Relaxed surfaces of Tb2AlC2H (R-3m)

Miller indices refer to the conventional cell with roughly a = 3.6 Å, c = 45.7 Å. A slab's termination, or an adsorbate's site, needn't be the most stable one. Unless it was free, the lattice is the bulk crystal's, which may come from another functional.

A (0001) slab (2 Al, 4 C, 2 H and 4 Tb atoms), relaxed in r2SCAN:
12
Lattice="3.5778 0 0 -1.7889 3.0985 0 0 0 29.3019" pbc="T T F"
H 0 0 7.638
Tb 1.789 1.033 8.717
C 0 2.066 10.101
Tb 0 0 11.481
C 1.789 1.033 13.366
Al 0 2.066 13.821
Al 1.789 1.033 15.481
C 0 2.066 15.936
Tb 0 0 17.821
C 1.789 1.033 19.2
Tb 0 2.066 20.585
H 0 0 21.663

A (01-18) slab (8 Al, 16 C, 8 H and 16 Tb atoms), relaxed in r2SCAN:
48
Lattice="3.5778 0 0 0 17.34 0 0 0 25.2522" pbc="T T F"
H 0 0.261 7.437
Tb 1.789 16.122 8.149
Al 0 8.832 8.171
Tb 0 5.754 8.449
C 1.789 7.95 8.536
C 0 14.536 8.56
Tb 0 2.387 8.701
C 1.789 4.146 8.66
Tb 1.789 12.751 8.747
C 0 10.614 9.051
H 1.789 0.916 9.153
Al 1.789 9.813 9.674
H 1.789 16.121 10.346
Al 1.789 7.282 10.505
Tb 0 14.709 10.927
Tb 1.789 4.187 11.041
C 0 6.396 11.07
C 0 2.463 11.189
C 1.789 12.997 11.219
Tb 1.789 0.778 11.476
C 1.789 9.11 11.603
Tb 0 11.347 11.555
H 0 16.748 11.999
Al 0 8.254 12.203
Al 0 5.756 13.049
H 0 14.602 13.254
C 1.789 4.9 13.649
Tb 0 2.663 13.697
Tb 1.789 13.232 13.776
C 1.789 1.013 14.033
C 0 11.548 14.063
C 0 7.614 14.182
Tb 1.789 9.823 14.211
Tb 0 16.642 14.325
Al 1.789 6.728 14.747
H 1.789 15.229 14.906
Al 1.789 4.198 15.578
H 1.789 13.094 16.099
C 0 3.396 16.201
Tb 1.789 1.26 16.505
C 1.789 9.864 16.592
Tb 0 11.623 16.551
C 1.789 6.06 16.716
C 0 16.814 16.692
Tb 0 8.256 16.803
Al 0 5.178 17.081
Tb 1.789 15.228 17.103
H 0 13.749 17.816

A (11-29) slab (14 Al, 28 C, 14 H and 28 Tb atoms), relaxed in r2SCAN:
84
Lattice="6.1969 0 0 -1.0328 16.1619 0 0 0 26.8394" pbc="T T F"
H -0.227 4.127 7.685
Tb 1.848 3.289 7.866
Tb 4.914 10.556 8.132
Al -0.375 13.637 8.187
C 4.152 14.6 8.366
Tb 2.174 15.952 8.691
C 4.512 8.406 8.786
Tb -0.118 6.295 8.912
C 1.22 1.545 8.988
C 3.048 11.351 9.135
Al 1.176 11.861 9.18
C 3.923 7.326 9.283
H 3.237 3.575 9.45
H 1.193 4.527 9.489
Al 3.258 13.325 9.531
Tb 5.326 2.695 9.552
C 1.067 13.919 9.75
Tb 2.214 9.068 9.871
H 5.091 4.856 10.18
Tb -0.936 15.663 10.238
C -0.038 10.874 10.524
C 4.217 0.816 10.612
Tb 2.962 5.656 10.552
Al 4.125 11.249 10.833
C 0.929 7.105 10.877
Tb 2.164 2.049 11.177
Al -0.012 12.866 11.287
Tb 5.214 8.451 11.383
H -0.007 2.981 11.471
C 4.158 13.236 11.484
H 2.037 4.163 11.971
Tb 2.118 14.996 12.045
Tb -0.056 5.204 12.218
C 3.068 10.146 12.158
Al 1.032 10.631 12.308
C 1.117 0.194 12.469
C 4.064 6.472 12.687
Tb 5.214 1.469 12.894
Al 3.095 12.257 12.95
Tb 2.057 7.78 13.138
C 1.067 12.633 13.064
H 3.122 2.406 13.24
H 5.14 3.657 13.6
Tb 5.173 14.445 13.701
C -0.034 9.593 13.776
Tb 3.049 4.594 13.945
Al 4.135 9.969 13.89
C 3.166 15.753 14.153
C 0.948 5.869 14.37
Al 0 11.595 14.532
Tb 2.121 0.86 14.622
C 4.162 12.08 14.682
Tb 5.112 7.229 14.795
H 0.028 1.901 14.868
H 2.073 3.082 15.368
C 3.072 8.989 15.355
Tb 2.016 13.774 15.456
Al 1.045 9.359 15.552
Tb -0.098 4.015 15.662
Al 3.105 10.977 16.006
C 0.104 15.12 15.962
C 4.045 5.248 16.227
Tb 5.3 0.408 16.288
C 1.07 11.352 16.315
Tb 1.969 6.563 16.601
H 3.172 1.208 16.659
Tb 5.016 13.158 16.968
C -0.034 8.307 17.089
Tb 2.937 3.369 17.288
Al 3.972 8.901 17.308
H 0.873 1.536 17.35
H 5.025 2.489 17.389
C 3.307 14.9 17.556
Al -0.143 10.364 17.66
C 4.182 10.875 17.705
C 0.846 4.519 17.851
Tb 1.151 15.931 17.928
Tb 5.056 6.274 18.148
C 2.718 13.82 18.053
C 3.077 7.626 18.473
Al 1.408 8.589 18.652
Tb 2.316 11.67 18.707
Tb 0.218 2.775 18.973
H 2.293 1.937 19.155

A (0 1 -1 11) slab (10 Al, 20 C, 10 H and 20 Tb atoms), relaxed in r2SCAN:
60
Lattice="3.5778 0 0 1.7889 19.0126 0 0 0 27.1389" pbc="T T F"
H 1.789 16.118 7.8
Tb 3.578 17.561 7.833
C 3.578 0.258 8.074
Tb 1.789 1.858 8.111
Al 1.789 4.87 8.275
C 3.578 3.937 8.519
H 1.789 13.382 8.688
Tb 3.578 11.928 9.191
C 1.789 6.467 9.423
Tb 3.578 8.544 9.366
C 1.789 10.304 9.418
Al 3.578 5.569 9.924
Tb 1.789 15.373 10.085
C 3.578 17.127 10.193
Al 3.578 2.963 10.379
H 3.578 13.891 10.424
Tb 1.789 18.871 10.409
C 1.789 2 10.785
H 3.578 11.653 11.369
C 3.578 4.603 11.727
Tb 1.789 10.195 11.783
C 3.578 8.471 11.884
Tb 1.789 6.797 11.989
Al 1.789 3.671 12.206
C 1.789 15.22 12.642
Al 1.789 1.074 12.657
Tb 3.578 13.485 12.72
Tb 3.578 16.898 12.685
C 3.578 0.122 13.115
H 1.789 12.084 13.068
C 1.789 2.725 14.024
H 1.789 9.775 14.071
Tb 3.578 8.375 14.419
Al 3.578 1.772 14.482
Tb 3.578 4.961 14.454
C 1.789 6.639 14.497
Al 1.789 18.189 14.933
Tb 1.789 15.062 15.15
C 3.578 13.388 15.255
Tb 1.789 11.665 15.356
C 3.578 17.256 15.412
H 3.578 10.207 15.77
C 3.578 0.847 16.354
Tb 1.789 2.988 16.73
H 3.578 7.969 16.715
Al 3.578 18.897 16.76
C 3.578 4.733 16.946
Tb 1.789 6.487 17.054
Al 3.578 16.29 17.215
C 1.789 11.555 17.721
C 1.789 15.393 17.716
Tb 3.578 13.316 17.773
Tb 3.578 9.931 17.948
H 1.789 8.478 18.451
C 3.578 17.923 18.62
Al 1.789 16.99 18.864
Tb 3.578 0.989 19.028
C 1.789 2.589 19.065
Tb 3.578 4.299 19.306
H 1.789 5.741 19.339

A (1 0 -1 10) slab (8 Al, 16 C, 8 H and 16 Tb atoms), relaxed in r2SCAN:
48
Lattice="3.5778 0 0 0 18.4141 0 0 0 25.7538" pbc="T T F"
H 0.635 7.355 8
Al 1.755 14.98 8.097
Tb 3.565 12.555 8.323
Tb 2.327 6.011 8.758
Tb 1.805 9.472 8.948
C 3.541 14.945 9.145
C 3.401 0.084 9.578
C 1.233 4.135 9.558
C 1.782 11.703 9.73
Tb 3.187 2.393 9.844
H 1.96 7.592 10.118
H 0.052 9.241 10.224
Al 1.606 0.098 10.322
C 0.525 5.06 10.26
Al 3.46 16.616 10.283
Tb 1.77 14.119 10.945
Tb 0.121 7.286 11.55
Tb 0.034 11.14 11.542
C 1.688 16.694 11.566
C 1.638 1.684 11.767
Tb 1.708 4.269 12.371
C 0.033 13.502 12.55
Al 3.456 1.848 12.81
H 0.038 9.223 12.762
H 1.826 10.927 12.926
Al 1.668 18.301 12.879
C 1.822 6.647 13.139
Tb 3.497 15.88 13.318
C 3.427 0.051 13.922
C 3.477 3.455 14.122
Tb 1.823 9.01 14.147
Tb 1.91 12.863 14.139
Tb 3.559 6.03 14.743
Al 3.395 1.637 15.366
Al 1.671 3.533 15.405
C 2.314 15.09 15.429
H 1.841 10.908 15.464
H 0.171 12.557 15.571
Tb 1.398 17.756 15.845
C 3.57 8.446 15.959
C 1.612 1.651 16.111
C 3.022 16.015 16.131
C 1.752 5.205 16.544
Tb 0.017 10.677 16.741
Tb 0.538 14.138 16.931
Tb 1.776 7.594 17.366
Al 3.544 5.169 17.592
H 2.424 12.794 17.689

A (11-26) slab (12 Al, 24 C, 12 H and 24 Tb atoms), relaxed in r2SCAN with the first 28 atoms held:
72
Lattice="6.1969 0 0 2.0656 15.6591 0 0 0 25.5138" pbc="T T F"
C 7.23 14.867 10.765
Tb 6.197 7.431 10.857
Tb 3.098 1.043 11.196
C 4.131 8.776 11.173
C 1.033 2.387 11.511
Tb 2.066 10.12 11.489
Tb 5.164 3.732 11.827
C 6.197 11.956 11.919
Al 4.131 12.398 12.023
H 3.098 4.733 12.062
H 5.164 6.021 12.364
Al 6.197 14.016 12.403
C 4.131 14.458 12.507
Tb 3.098 7.022 12.599
Tb 6.197 0.634 12.937
C 7.23 8.367 12.915
Tb 5.164 9.711 13.23
C 4.131 1.978 13.253
Tb 2.066 3.324 13.569
C 3.098 11.547 13.661
H 6.197 4.324 13.803
Al 7.23 11.989 13.765
H 2.066 5.612 14.106
Al 3.098 13.607 14.144
C 7.23 14.049 14.248
Tb 6.197 6.613 14.341
Tb 3.098 0.225 14.679
C 4.131 7.959 14.656
Tb 2.821 1.667 7.813
Tb 1.711 11.429 8.039
C 1.058 3.061 8.227
Al 4.08 13.263 8.347
Tb 5.361 4.391 8.352
H 5.458 6.701 8.407
C 6.13 12.752 8.692
C 1.743 8.935 9.018
C 4.147 15.319 9.121
Tb 3.523 7.542 9.24
Al 6.034 14.655 9.177
C 6.828 9.543 9.253
Tb 6.206 1.349 9.506
C 4.11 2.658 9.506
Tb 4.966 10.768 9.821
H 4.031 5.438 9.88
Tb 2.143 4.135 10.056
H 6.272 5.054 10.221
C 2.997 12.351 10.204
Al 7.238 12.808 10.42
H 2.072 6.483 10.497
Al 3.124 14.399 10.654
Tb 2.085 9.299 15.003
C 1.107 1.567 15.134
Al 4.197 11.58 15.349
Tb 5.284 2.965 15.358
C 6.201 11.038 15.358
H 3.181 3.908 15.553
C 4.21 13.622 15.825
Al 6.164 13.266 15.917
Tb 2.989 6.09 15.999
H 0.983 4.369 16.192
H 5.063 5.231 16.231
Tb 8.104 15.433 16.432
C 4.176 1.296 16.511
C 7.105 7.393 16.457
Tb 5.123 9.047 16.606
C 3.197 10.749 16.869
Tb 2.299 2.528 16.975
Al 7.48 11.317 16.962
Al 3.18 12.769 17.273
C 7.492 13.218 17.362
Tb 6.495 5.738 17.735
H 2.386 4.916 17.971
